Relaxed point defects in Ag2ZnSnTe4 (I-4)

Each is one defect in a periodic cell, named by the atoms that it adds and removes. Nearby atoms may have rearranged, and its site needn't be the most stable one. Unless it was free, the lattice is the bulk crystal's, which may come from another functional.

One Te vacancy (Ag12Sn6Te23Zn6, charge +2), relaxed in r2SCAN+rVV10:
47
Lattice="3.1941 -9.5824 -6.19 3.1941 9.5824 -6.19 9.5824 -3.1941 6.19" pbc="T T T"
Ag 6.472 -3.195 -9.353
Te 11.22 -1.517 -7.76
Te 7.972 -4.82 -7.699
Te 4.835 -1.615 -7.745
Te 4.78 4.871 -7.675
Zn 6.524 -6.473 -6.281
Ag 9.647 -3.167 -6.249
Zn 12.806 -0.099 -6.24
Ag 3.247 -3.247 -6.141
Ag 3.262 9.474 -6.144
Zn 5.957 -0.308 -5.843
Te 8.037 -8 -4.781
Te 4.986 -4.911 -4.766
Te 7.966 -1.527 -4.761
Te 7.884 4.864 -4.775
Te 11.201 -4.827 -4.704
Te 14.35 -1.628 -4.717
Te 11.219 1.438 -4.708
Te 4.739 1.609 -4.69
Te 4.965 7.93 -4.678
Ag 2.863 -5.968 -3.505
Ag 9.626 -6.472 -3.157
Sn 6.433 -3.211 -3.113
Sn 12.723 -3.175 -3.066
Ag 3.139 0.014 -3.07
Ag 9.533 -0.01 -3.068
Sn 6.409 3.188 -3.102
Sn 12.703 3.219 -3.117
Ag 9.535 6.325 -3.115
Sn 6.313 -9.38 -3.026
Te 8.138 -4.761 -1.557
Te 4.771 -1.631 -1.533
Te 8.055 1.665 -1.462
Te 11.125 -8.037 -1.437
Te 11.087 -1.628 -1.444
Te 1.617 1.629 -1.435
Te 11.083 4.775 -1.448
Zn 3.201 -3.158 -0.124
Ag 6.488 -0.079 -0.056
Zn 9.59 -3.217 0.015
Ag 12.71 0.053 -0.028
Zn 9.578 3.212 0.036
Ag 6.743 -6.072 0.332
Te 11.141 -4.764 1.478
Te 8.023 -1.692 1.528
Te 11.118 1.674 1.511
Sn 9.581 0.002 3.12

One Te vacancy (Ag12Sn6Te23Zn6, charge +1, atomic moments summing to 0.7 μB), relaxed in r2SCAN+rVV10:
47
Lattice="3.1941 -9.5824 -6.19 3.1941 9.5824 -6.19 9.5824 -3.1941 6.19" pbc="T T T"
Ag 6.485 -3.187 -9.366
Sn 9.359 0.329 -9.083
Te 11.184 -1.49 -7.797
Te 7.961 -4.832 -7.696
Te 4.84 -1.61 -7.742
Te 4.81 4.866 -7.663
Ag 9.649 -3.162 -6.272
Zn 12.792 -0.128 -6.275
Zn 6.548 -6.495 -6.243
Ag 3.243 -3.271 -6.161
Ag 3.268 9.466 -6.162
Zn 5.956 -0.306 -5.83
Te 4.989 -4.91 -4.767
Te 7.955 -1.541 -4.759
Te 7.881 4.845 -4.778
Te 7.992 -8.046 -4.742
Te 11.203 -4.822 -4.714
Te 14.36 -1.624 -4.738
Te 11.253 1.435 -4.73
Te 4.742 1.617 -4.688
Te 4.972 7.976 -4.646
Ag 2.876 -5.983 -3.494
Ag 9.612 -6.488 -3.182
Sn 6.42 -3.211 -3.094
Sn 12.741 -3.175 -3.086
Ag 3.149 0.006 -3.068
Ag 9.547 -0.005 -3.099
Sn 6.418 3.187 -3.086
Sn 12.719 3.198 -3.108
Ag 9.525 6.354 -3.126
Te 8.149 -4.76 -1.561
Te 11.122 -8.053 -1.464
Te 4.762 -1.641 -1.505
Te 11.096 -1.633 -1.464
Te 8.071 1.652 -1.467
Te 11.092 4.773 -1.484
Te 1.631 1.638 -1.437
Zn 3.166 -3.134 -0.056
Zn 9.619 -3.229 0.017
Ag 6.48 -0.075 -0.036
Ag 12.703 0.058 -0.035
Zn 9.581 3.227 0.02
Ag 6.742 -6.08 0.324
Te 11.159 -4.786 1.481
Te 8.055 -1.702 1.506
Te 11.119 1.688 1.503
Sn 9.594 -0.003 3.106

One Zn vacancy (Ag12Sn6Te24Zn5, charge -2), relaxed in r2SCAN+rVV10:
47
Lattice="3.1941 -9.5824 -6.19 3.1941 9.5824 -6.19 9.5824 -3.1941 6.19" pbc="T T T"
Ag 6.25 -3.06 -9.162
Ag 6.503 3.067 -9.145
Te 11.242 -1.534 -7.683
Te 7.931 -4.755 -7.639
Te 4.839 4.805 -7.641
Te 4.921 -1.309 -7.481
Te 7.839 1.299 -7.497
Ag 3.329 -3.187 -6.292
Ag 9.459 3.127 -6.284
Ag 3.23 -9.569 -6.156
Zn 6.398 -6.343 -6.191
Zn 12.771 -0.02 -6.157
Ag 9.541 -3.058 -6.061
Ag 3.187 3.112 -6.089
Te 7.668 -1.473 -4.866
Te 5.049 1.482 -4.905
Te 7.967 -7.934 -4.754
Te 11.213 -4.834 -4.747
Te 14.321 -1.548 -4.653
Te 11.206 1.557 -4.719
Te 7.927 4.844 -4.698
Te 4.863 7.928 -4.652
Te 4.818 -4.9 -4.649
Ag 9.466 -0.128 -3.26
Ag 3.315 0.126 -3.246
Ag 9.589 -6.383 -3.106
Sn 6.465 -3.202 -3.131
Sn 6.248 3.207 -3.149
Sn 6.368 -9.483 -3.046
Sn 12.795 -3.276 -3.038
Te 8.024 1.668 -1.584
Te 11.144 -8.041 -1.458
Te 4.724 -1.672 -1.538
Te 11.085 -1.625 -1.538
Te 1.704 1.634 -1.511
Te 11.148 4.742 -1.467
Te 8.033 -4.784 -1.436
Ag 6.407 -0.018 -0.082
Zn 3.194 -3.184 0.008
Zn 9.631 -3.215 -0.013
Zn 9.541 3.174 -0.037
Te 11.193 -4.764 1.463
Te 8.059 -1.656 1.457
Te 11.138 1.696 1.497
Sn 9.612 -6.4 3.093
Ag 6.395 -3.192 3.086
Sn 9.6 0.003 3.095

One Sn vacancy (Ag12Sn5Te24Zn6, charge -4), relaxed in r2SCAN+rVV10:
47
Lattice="3.1941 -9.5824 -6.19 3.1941 9.5824 -6.19 9.5824 -3.1941 6.19" pbc="T T T"
Ag 6.56 -3.275 -9.172
Ag 6.339 3.171 -9.17
Te 4.888 -1.568 -7.712
Te 11.197 -1.579 -7.669
Te 7.934 1.526 -7.571
Te 4.836 4.88 -7.557
Zn 6.448 -6.152 -6.269
Ag 9.384 -3.288 -6.3
Zn 12.73 -0.016 -6.191
Zn 6.181 0.067 -6.056
Ag 3.291 3.025 -6.074
Ag 9.475 3.359 -6.077
Te 11.26 -4.86 -4.853
Te 7.918 -7.956 -4.816
Te 14.309 -1.561 -4.691
Te 7.921 -1.533 -4.729
Te 11.204 1.55 -4.717
Te 4.893 7.923 -4.724
Te 4.793 -4.855 -4.637
Te 5.085 1.731 -4.502
Te 7.706 4.679 -4.494
Ag 9.584 -6.379 -3.218
Ag 3.274 0.156 -3.238
Ag 9.48 6.275 -3.197
Sn 6.38 -9.528 -3.094
Sn 12.724 -3.265 -3.1
Sn 6.372 -3.14 -3.084
Sn 12.801 3.181 -3.081
Ag 9.456 0.089 -2.99
Te 7.887 1.866 -1.678
Te 4.897 4.495 -1.667
Te 11.104 -8.046 -1.509
Te 8.04 -4.76 -1.51
Te 4.725 -1.576 -1.489
Te 11.124 -1.62 -1.507
Te 11.099 4.688 -1.472
Te 1.666 1.682 -1.441
Ag 6.582 0.063 -0.126
Zn 9.551 2.919 -0.097
Ag 12.779 -6.38 -0.018
Zn 9.571 -3.172 -0.026
Ag 12.783 6.351 -0.025
Zn 3.437 -3.253 0.111
Te 11.146 -4.688 1.487
Te 8.004 -1.689 1.511
Te 11.214 1.644 1.508
Sn 9.623 -0.014 3.066

One Sn vacancy (Ag12Sn5Te24Zn6, charge -3, atomic moments summing to 0.7 μB), relaxed in r2SCAN+rVV10:
47
Lattice="3.1941 -9.5824 -6.19 3.1941 9.5824 -6.19 9.5824 -3.1941 6.19" pbc="T T T"
Ag 6.537 -3.275 -9.221
Ag 6.356 3.182 -9.178
Te 4.881 -1.589 -7.713
Te 11.208 -1.581 -7.683
Te 7.936 1.54 -7.564
Te 4.846 4.877 -7.559
Zn 6.464 -6.216 -6.251
Ag 9.416 -3.259 -6.276
Zn 12.726 -0.017 -6.198
Ag 3.206 9.544 -6.202
Zn 6.177 0.075 -6.091
Ag 3.307 3.034 -6.07
Ag 9.469 3.382 -6.06
Te 7.925 -7.97 -4.787
Te 11.249 -4.843 -4.821
Te 4.808 -4.866 -4.664
Te 7.9 -1.525 -4.738
Te 14.322 -1.545 -4.696
Te 11.198 1.562 -4.723
Te 4.9 7.91 -4.726
Te 5.079 1.708 -4.495
Te 7.692 4.673 -4.466
Ag 9.582 -6.38 -3.202
Ag 3.268 0.142 -3.223
Ag 9.492 6.279 -3.218
Sn 6.364 -9.536 -3.078
Sn 6.372 -3.16 -3.089
Sn 12.746 -3.239 -3.106
Sn 12.804 3.177 -3.082
Ag 9.47 0.072 -3.035
Te 7.869 1.839 -1.655
Te 4.907 4.525 -1.633
Te 11.102 -8.042 -1.505
Te 8.035 -4.766 -1.506
Te 4.727 -1.59 -1.497
Te 11.127 -1.605 -1.496
Te 1.663 1.67 -1.45
Te 11.104 4.709 -1.486
Ag 6.554 0.045 -0.104
Zn 9.533 3.001 -0.106
Ag 12.769 -6.384 -0.003
Zn 9.572 -3.181 -0.036
Zn 3.445 -3.262 0.107
Te 11.142 -4.689 1.489
Te 8.012 -1.686 1.497
Te 11.194 1.637 1.473
Sn 9.612 -0.009 3.07

One interstitial Te atom (Ag12Sn6Te25Zn6, charge -2), loosely relaxed in r2SCAN+rVV10:
49
Lattice="3.1941 -9.5824 -6.19 3.1941 9.5824 -6.19 9.5824 -3.1941 6.19" pbc="T T T"
Ag 6.424 -0.123 -12.255
Sn 9.522 -0.021 -9.298
Ag 6.139 -3.489 -9.004
Te 5.074 4.905 -8.064
Te 7.878 1.537 -7.653
Te 8.004 -4.963 -7.601
Te 4.773 -1.514 -7.603
Te 11.056 -1.507 -7.496
Ag 3.593 3.137 -6.625
Zn 6.546 -6.63 -6.152
Ag 9.54 3.212 -6.194
Zn 6.234 6.423 -6.231
Zn 6.348 -0.012 -6.13
Ag 9.512 -3.28 -6.019
Zn 12.65 0.032 -6.035
Te 4.944 -4.876 -4.876
Te 7.841 4.887 -4.793
Te 8.073 -8.098 -4.673
Te 11.352 -4.902 -4.711
Te 14.25 -1.606 -4.734
Te 4.827 1.602 -4.723
Te 7.896 -1.531 -4.606
Te 11.063 1.551 -4.58
Te 4.715 7.765 -4.515
Ag 3.366 -6.538 -3.358
Ag 2.914 0.283 -3.26
Ag 9.668 -6.424 -3.182
Sn 6.229 -3.185 -3.091
Sn 6.504 3.134 -3.064
Ag 9.209 6.539 -3.075
Sn 12.683 -3.141 -3.018
Ag 9.476 0.008 -2.908
Sn 13.551 -8.539 -2.345
Te 7.944 -4.858 -1.681
Te 4.399 -1.599 -1.712
Te 11.131 5.083 -1.741
Te 10.895 -8.04 -1.343
Te 11.069 -1.649 -1.3
Te 1.574 1.649 -1.316
Te 8.09 1.728 -1.213
Ag 6.185 -0.17 -0.285
Zn 9.279 -3.305 -0.063
Zn 9.86 3.48 -0.133
Ag 12.643 -6.401 0.04
Te 11.894 2.186 0.795
Te 9.753 0.131 1.233
Te 7.663 -1.853 1.298
Te 11.001 -4.652 1.395
Sn 9.524 -6.307 3.05

One interstitial Te atom (Ag12Sn6Te25Zn6, charge -1, atomic moments summing to 0.7 μB), loosely relaxed in r2SCAN+rVV10:
49
Lattice="3.1941 -9.5824 -6.19 3.1941 9.5824 -6.19 9.5824 -3.1941 6.19" pbc="T T T"
Ag 6.41 -0.127 -12.242
Sn 9.543 -0.026 -9.286
Ag 6.114 -3.467 -9.067
Te 5.064 4.908 -8.036
Te 7.895 1.541 -7.666
Te 7.953 -4.93 -7.6
Te 4.765 -1.521 -7.598
Te 11.076 -1.528 -7.504
Ag 3.565 3.147 -6.585
Zn 6.376 -0.015 -6.168
Zn 6.247 6.442 -6.238
Zn 6.531 -6.636 -6.147
Ag 9.512 -3.277 -6.035
Zn 12.647 0.02 -6.04
Te 4.931 -4.873 -4.861
Te 7.85 4.886 -4.81
Te 11.314 -4.906 -4.707
Te 14.255 -1.594 -4.726
Te 4.808 1.565 -4.742
Te 8.075 -8.068 -4.637
Te 7.896 -1.533 -4.629
Te 11.073 1.557 -4.604
Te 4.739 7.782 -4.514
Ag 3.355 -6.523 -3.333
Ag 2.974 0.229 -3.178
Ag 9.697 -6.433 -3.132
Sn 6.26 -3.195 -3.104
Sn 6.387 3.213 -3.137
Ag 9.241 6.484 -3.05
Sn 12.702 -3.161 -3.041
Ag 9.49 0.006 -2.95
Sn 13.564 -8.54 -2.31
Te 7.96 -4.852 -1.664
Te 11.118 5.02 -1.692
Te 4.503 -1.595 -1.644
Te 11.074 -1.644 -1.365
Te 7.985 1.74 -1.398
Te 10.926 -8.045 -1.313
Te 1.567 1.641 -1.313
Ag 6.258 -0.122 -0.201
Zn 9.692 3.409 -0.19
Zn 9.324 -3.281 -0.096
Ag 6.355 -6.37 -0.017
Ag 12.64 -6.383 0.078
Te 11.823 2.21 0.74
Te 9.765 0.129 1.265
Te 11.014 -4.615 1.424
Te 7.71 -1.877 1.372
Sn 9.538 -6.318 3.027

One interstitial Ag atom (Ag13Sn6Te24Zn6, charge +1), relaxed in r2SCAN+rVV10:
49
Lattice="3.1941 -9.5824 -6.19 3.1941 9.5824 -6.19 9.5824 -3.1941 6.19" pbc="T T T"
Ag 6.376 -3.175 -9.341
Sn 9.424 0.028 -9.274
Ag 6.313 3.198 -9.298
Te 7.932 -4.802 -7.724
Te 4.879 -1.532 -7.701
Te 4.829 4.876 -7.676
Te 11.09 -1.523 -7.579
Te 7.868 1.615 -7.628
Zn 6.31 -6.263 -6.314
Zn 6.378 0.004 -6.18
Ag 3.218 3.18 -6.219
Ag 9.564 3.221 -6.163
Ag 3.302 -3.078 -6.097
Zn 12.769 0.01 -6.14
Ag 9.512 -3.332 -6.046
Te 7.795 -7.912 -4.758
Te 4.822 7.917 -4.765
Te 4.83 -4.861 -4.678
Te 11.239 -4.92 -4.67
Te 14.319 -1.567 -4.741
Te 7.945 -1.522 -4.707
Te 4.845 1.551 -4.718
Te 11.22 1.561 -4.711
Te 7.961 4.886 -4.672
Ag 9.586 -9.602 -3.187
Ag 9.598 -6.554 -3.106
Sn 6.413 -3.193 -3.1
Sn 12.772 -3.202 -3.106
Ag 3.265 -0.026 -3.097
Ag 9.562 0.039 -3.092
Sn 6.403 3.192 -3.101
Sn 12.745 3.227 -3.088
Te 8.044 -4.82 -1.536
Te 4.779 -1.661 -1.454
Te 11.13 -1.633 -1.51
Te 1.698 1.603 -1.486
Te 11.069 4.8 -1.525
Te 11.253 -8.046 -1.398
Te 8.016 1.643 -1.448
Zn 9.673 -3.328 -0.16
Zn 3.219 -3.214 -0.003
Zn 9.589 3.216 -0.038
Ag 6.393 -0.012 0.088
Te 8.184 -1.697 1.413
Te 11.166 1.673 1.414
Te 11.136 -4.72 1.506
Ag 6.355 -3.008 3.086
Sn 9.709 -0.003 3.068
Ag 9.57 -3.213 6.149

One interstitial Sn atom (Ag12Sn7Te24Zn6, charge +1, atomic moments summing to 0.7 μB), relaxed in r2SCAN+rVV10:
49
Lattice="3.1941 -9.5824 -6.19 3.1941 9.5824 -6.19 9.5824 -3.1941 6.19" pbc="T T T"
Ag 6.383 -3.152 -9.308
Sn 9.337 0.328 -9.032
Te 7.933 -4.765 -7.675
Te 4.869 -1.527 -7.655
Te 4.796 4.797 -7.715
Te 11.22 -1.526 -7.611
Te 7.629 1.87 -7.37
Zn 6.298 6.341 -6.298
Zn 6.445 -6.366 -6.249
Ag 3.252 -3.21 -6.206
Ag 9.607 -3.21 -6.15
Zn 6.284 0.044 -6.094
Ag 3.188 3.211 -6.142
Te 7.982 -7.886 -4.761
Te 7.953 -1.501 -4.761
Te 4.894 -4.87 -4.745
Te 11.235 -4.83 -4.665
Te 14.38 -1.571 -4.71
Te 11.266 1.507 -4.726
Te 7.924 4.826 -4.705
Te 4.886 7.942 -4.691
Te 4.738 1.549 -4.605
Ag 3.179 -6.323 -3.183
Sn 6.469 -3.218 -3.174
Ag 9.602 -6.408 -3.098
Sn 12.807 -3.17 -3.079
Ag 3.086 -0.001 -3.062
Ag 9.614 -0.026 -3.138
Sn 6.337 3.202 -3.053
Sn 12.759 3.197 -3.105
Ag 9.702 6.259 -3
Te 4.773 -1.66 -1.586
Te 8.15 1.719 -1.555
Te 8.068 -4.75 -1.499
Te 11.154 -1.611 -1.478
Te 1.643 1.687 -1.457
Te 11.117 -8.017 -1.445
Te 11.198 4.707 -1.381
Zn 9.7 -3.272 -0.086
Ag 6.585 0.052 -0.114
Zn 9.646 -9.623 0.022
Ag 6.494 -6.376 0.035
Ag 0.074 0.006 0.019
Zn 9.568 3.224 0.062
Te 11.164 -4.78 1.472
Te 8.173 -1.717 1.473
Te 11.124 1.672 1.493
Sn 4.932 -1.539 1.617
Sn 9.589 0.055 3.135

Te in place of one Ag atom (Ag11Sn6Te25Zn6, charge +3), loosely relaxed in r2SCAN+rVV10:
48
Lattice="3.1941 -9.5824 -6.19 3.1941 9.5824 -6.19 9.5824 -3.1941 6.19" pbc="T T T"
Ag 6.391 -3.236 -9.291
Te 6.382 3.195 -9.284
Te 7.926 -4.831 -7.654
Te 4.876 -1.588 -7.668
Te 11.257 -1.596 -7.67
Te 4.703 4.962 -7.591
Te 8.067 1.405 -7.528
Zn 6.434 -6.467 -6.25
Ag 9.601 -3.218 -6.201
Zn 6.276 -0.053 -6.086
Te 4.95 -4.708 -4.83
Te 14.245 -1.663 -4.806
Te 7.974 -7.913 -4.722
Te 11.232 -4.855 -4.74
Te 7.942 -1.573 -4.744
Te 11.212 1.483 -4.725
Te 4.807 1.564 -4.703
Te 7.94 4.807 -4.7
Te 4.818 7.907 -4.698
Sn 6.477 -9.643 -3.17
Ag 9.587 -6.374 -3.107
Ag 3.189 0.036 -3.089
Ag 9.533 -0.008 -3.111
Sn 6.377 3.181 -3.066
Sn 12.694 -3.278 -2.993
Sn 6.439 -3.114 -2.978
Te 11.152 -8.012 -1.51
Te 8.087 -4.739 -1.467
Te 4.701 -1.602 -1.459
Te 11.083 -1.624 -1.483
Te 1.637 1.649 -1.484
Te 8.035 1.626 -1.478
Te 11.106 4.738 -1.464
Zn 9.56 -9.51 -0.109
Ag 0.052 -0.047 -0.053
Ag 6.459 -6.352 0.022
Ag 12.706 -6.337 -0.021
Zn 9.569 -3.161 0.03
Ag 6.397 -0.005 0
Ag 12.724 -0.032 0.015
Zn 9.57 3.161 -0.01
Zn 3.278 -3.158 0.076
Te 11.145 -4.684 1.481
Te 8.026 -1.641 1.482
Te 11.139 1.67 1.466
Sn 9.487 -6.304 2.979
Ag 6.411 -3.21 3.051
Sn 9.596 0.005 3.07

Te in place of one Ag atom (Ag11Sn6Te25Zn6, charge +1), loosely relaxed in r2SCAN+rVV10:
48
Lattice="3.1941 -9.5824 -6.19 3.1941 9.5824 -6.19 9.5824 -3.1941 6.19" pbc="T T T"
Ag 6.355 -3.233 -9.329
Sn 9.653 -0.146 -9.33
Te 7.897 -4.886 -7.714
Te 11.278 -1.654 -7.656
Te 4.78 -1.603 -7.716
Te 4.7 4.969 -7.603
Te 8.168 1.36 -7.512
Zn 6.438 -6.551 -6.296
Ag 9.548 -3.252 -6.217
Zn 6.261 -0.048 -6.222
Ag 15.801 -3.128 -6.068
Zn 12.808 -0.133 -6.136
Te 5.097 -4.6 -4.913
Te 8.013 -1.44 -4.804
Te 4.799 1.548 -4.761
Te 11.274 1.539 -4.753
Te 7.939 -7.975 -4.698
Te 11.118 -4.968 -4.741
Te 7.897 4.848 -4.746
Te 4.777 7.937 -4.739
Te 14.248 -1.543 -4.495
Sn 12.648 -3.294 -3.15
Sn 6.543 -3.021 -3.072
Ag 3.175 0.062 -3.094
Ag 9.63 0.055 -3.127
Sn 6.381 3.168 -3.135
Ag 9.594 6.328 -3.135
Ag 9.562 -6.479 -3.045
Te 3.878 -5.842 -2.705
Te 8.072 -4.727 -1.506
Te 11.06 -1.691 -1.529
Te 4.711 -1.625 -1.518
Te 8.02 1.61 -1.521
Te 11.095 -8.122 -1.445
Te 1.558 1.577 -1.447
Te 11.081 4.755 -1.428
Ag 12.697 -0.064 -0.068
Ag 12.633 -6.365 -0.041
Zn 9.559 -3.177 0.013
Zn 3.192 -3.131 0.016
Ag 6.378 -0.023 -0.028
Zn 9.527 3.147 -0.021
Ag 6.479 -6.294 0.063
Te 11.104 1.617 1.439
Te 11.12 -4.691 1.496
Te 8.003 -1.662 1.472
Sn 9.487 -6.306 3.043
Sn 9.568 -0.021 3.085

Te in place of one Zn atom (Ag12Sn6Te25Zn5, charge +1, atomic moments summing to 0.6 μB), loosely relaxed in r2SCAN+rVV10:
48
Lattice="3.1941 -9.5824 -6.19 3.1941 9.5824 -6.19 9.5824 -3.1941 6.19" pbc="T T T"
Ag 6.304 -3.105 -9.296
Te 8.086 1.792 -8.024
Te 11.267 -1.524 -7.74
Te 4.817 4.831 -7.692
Te 7.83 -4.752 -7.645
Te 4.887 -1.438 -7.643
Ag 9.737 -3.296 -6.353
Zn 6.388 -6.396 -6.178
Ag 3.249 -3.138 -6.25
Zn 6.389 6.34 -6.222
Te 6.882 0.426 -5.705
Te 7.997 -7.94 -4.795
Te 14.267 -1.634 -4.782
Te 7.905 4.767 -4.764
Te 4.835 7.874 -4.766
Te 11.201 -4.915 -4.711
Te 4.826 -4.844 -4.748
Te 11.212 1.461 -4.71
Te 8.242 -1.893 -4.489
Te 4.542 1.686 -4.497
Ag 3.001 -6.311 -3.285
Sn 6.446 -9.633 -3.244
Ag 9.537 6.332 -3.17
Ag 9.564 -6.436 -3.094
Sn 12.734 -3.234 -3.098
Sn 12.72 3.17 -3.112
Sn 6.358 -3.322 -3.007
Ag 3.037 -0.102 -2.978
Ag 9.617 -0.004 -3.005
Sn 6.312 3.291 -3.022
Te 11.137 -8.011 -1.457
Te 4.742 -1.674 -1.474
Te 8.001 1.666 -1.523
Te 11.077 4.726 -1.509
Te 8.102 -4.78 -1.423
Te 11.153 -1.669 -1.423
Te 1.602 1.668 -1.436
Ag 6.437 -0.039 -0.051
Zn 9.597 -9.585 -0.021
Ag 6.456 -6.428 0.004
Zn 9.596 -3.186 0.047
Ag 12.693 0.098 -0.021
Zn 9.551 3.177 -0.024
Ag 12.767 6.317 -0.037
Te 11.112 -4.793 1.471
Te 8.022 -1.668 1.485
Te 11.085 1.688 1.505
Sn 9.547 0.002 3.102

Ag in place of one Te atom (Ag13Sn6Te23Zn6, charge +1), relaxed in r2SCAN+rVV10:
48
Lattice="3.1941 -9.5824 -6.19 3.1941 9.5824 -6.19 9.5824 -3.1941 6.19" pbc="T T T"
Ag 6.479 -3.207 -9.366
Sn 9.292 0.249 -9.089
Ag 6.615 0.57 -8.627
Te 4.844 -1.537 -7.767
Te 7.936 -4.84 -7.671
Te 11.17 -1.439 -7.736
Te 4.9 4.811 -7.661
Ag 9.625 -3.161 -6.275
Zn 6.487 -6.451 -6.188
Ag 3.309 9.455 -6.151
Ag 3.221 -3.266 -6.115
Zn 6.129 -0.151 -5.94
Te 11.177 -4.868 -4.779
Te 7.955 -1.53 -4.762
Te 7.877 -8.034 -4.67
Te 4.94 -4.882 -4.717
Te 14.347 -1.657 -4.73
Te 11.303 1.45 -4.689
Te 4.787 1.631 -4.703
Te 7.945 4.823 -4.702
Te 5.013 7.886 -4.695
Ag 3.063 -6.255 -3.303
Ag 9.571 -6.469 -3.192
Sn 6.4 -3.165 -3.078
Sn 12.625 -3.19 -3.125
Ag 3.187 0.033 -3.075
Ag 9.528 0.024 -3.095
Ag 9.541 6.42 -3.062
Sn 6.42 3.19 -3.049
Te 8.136 -4.726 -1.561
Te 11.167 -8.004 -1.513
Te 4.758 -1.615 -1.481
Te 11.091 -1.607 -1.459
Te 11.154 4.752 -1.509
Te 1.647 1.649 -1.435
Te 8.033 1.625 -1.428
Zn 9.617 -9.578 -0.104
Zn 3.271 -3.218 -0.042
Zn 9.596 -3.198 0.018
Ag 12.734 0.065 -0.035
Zn 9.61 3.213 -0.032
Ag 6.401 -0.04 0.062
Ag 6.785 -6.08 0.342
Te 11.174 -4.729 1.475
Te 8.053 -1.686 1.508
Te 11.124 1.682 1.482
Sn 9.627 -6.397 3.094
Sn 9.613 -0.015 3.091

Ag in place of one Te atom (Ag13Sn6Te23Zn6, charge -1), relaxed in r2SCAN+rVV10:
48
Lattice="3.1941 -9.5824 -6.19 3.1941 9.5824 -6.19 9.5824 -3.1941 6.19" pbc="T T T"
Ag 6.334 -3.109 -9.289
Te 11.192 -1.448 -7.811
Te 7.939 -4.735 -7.674
Te 4.826 4.764 -7.656
Te 4.896 -1.442 -7.583
Ag 7.893 1.768 -7.542
Zn 6.56 -6.414 -6.205
Ag 3.351 -3.278 -6.169
Ag 9.633 -3.06 -6.221
Zn 6.327 0.405 -6.174
Zn 6.321 6.391 -6.203
Ag 3.25 9.452 -6.208
Ag 9.713 3.274 -5.981
Te 8.133 -7.984 -4.874
Te 7.807 -1.427 -4.878
Te 4.948 -4.973 -4.651
Te 11.178 -4.809 -4.738
Te 14.362 -1.642 -4.717
Te 11.272 1.39 -4.748
Te 7.854 4.806 -4.739
Te 4.911 7.921 -4.663
Te 4.629 1.562 -4.539
Ag 3.109 -6.358 -3.182
Ag 9.535 -0.113 -3.181
Sn 6.266 -9.221 -3.096
Ag 9.613 -6.452 -3.128
Sn 6.459 -3.168 -3.128
Sn 12.77 -3.24 -3.074
Sn 12.74 3.11 -3.104
Sn 6.313 3.192 -3.065
Ag 9.506 6.365 -3.125
Ag 3.058 -0.104 -2.973
Te 8.087 1.644 -1.57
Te 11.169 -8.036 -1.465
Te 8.063 -4.819 -1.495
Te 4.75 -1.712 -1.472
Te 11.074 -1.692 -1.482
Te 11.098 4.722 -1.526
Te 1.634 1.683 -1.406
Zn 9.64 -9.704 -0.098
Ag 6.547 -0.122 -0.109
Zn 9.615 -3.301 0.02
Ag 12.686 -0.009 0.017
Zn 9.524 3.217 -0.017
Te 11.163 -4.861 1.484
Te 8.087 -1.735 1.492
Te 11.092 1.712 1.489
Sn 9.599 -0.012 3.093

Ag in place of one Te atom (Ag13Sn6Te23Zn6, charge -3), loosely relaxed in r2SCAN+rVV10:
48
Lattice="3.1941 -9.5824 -6.19 3.1941 9.5824 -6.19 9.5824 -3.1941 6.19" pbc="T T T"
Ag 6.325 0.146 -12.191
Ag 6.319 -3.039 -9.328
Ag 6.605 2.44 -8.491
Te 11.388 -1.712 -8.027
Te 7.872 -4.729 -7.666
Te 5.109 4.745 -7.676
Te 4.726 -1.484 -7.607
Ag 8.489 1.244 -6.894
Zn 6.077 0.651 -6.599
Zn 12.63 -0.154 -6.373
Ag 9.535 -2.873 -6.312
Zn 6.295 6.469 -6.185
Zn 6.437 -6.369 -6.14
Ag 3.287 -3.405 -5.976
Te 10.69 1.228 -5.244
Te 7.631 -1.281 -5.032
Te 8.109 -7.974 -4.921
Te 11.098 -4.717 -4.813
Te 7.813 4.887 -4.655
Te 4.899 8.055 -4.659
Te 4.557 1.565 -4.577
Te 14.28 -1.343 -4.547
Te 4.794 -5.196 -4.436
Sn 6.401 -3.174 -3.289
Ag 9.618 -6.45 -3.168
Sn 12.73 -3.191 -3.159
Ag 9.42 -0.179 -3.181
Sn 12.656 2.77 -3.209
Sn 6.247 3.195 -3.097
Sn 6.438 -9.306 -3.003
Ag 3.073 -0.176 -2.963
Te 8.152 -4.659 -1.602
Te 8.113 1.743 -1.607
Te 11.112 -8.056 -1.45
Te 4.821 -1.71 -1.468
Te 11.141 -1.559 -1.535
Te 1.635 1.663 -1.428
Te 11.361 4.696 -1.407
Ag 6.595 -0.069 -0.155
Zn 9.552 3.386 -0.08
Zn 9.767 -3.242 -0.032
Ag 12.786 0.191 -0.043
Ag 6.578 -5.904 0.198
Te 8.149 -1.711 1.416
Te 11.11 -4.864 1.512
Te 11.036 1.754 1.458
Ag 6.67 -3.489 2.985
Sn 9.592 0.003 3.101
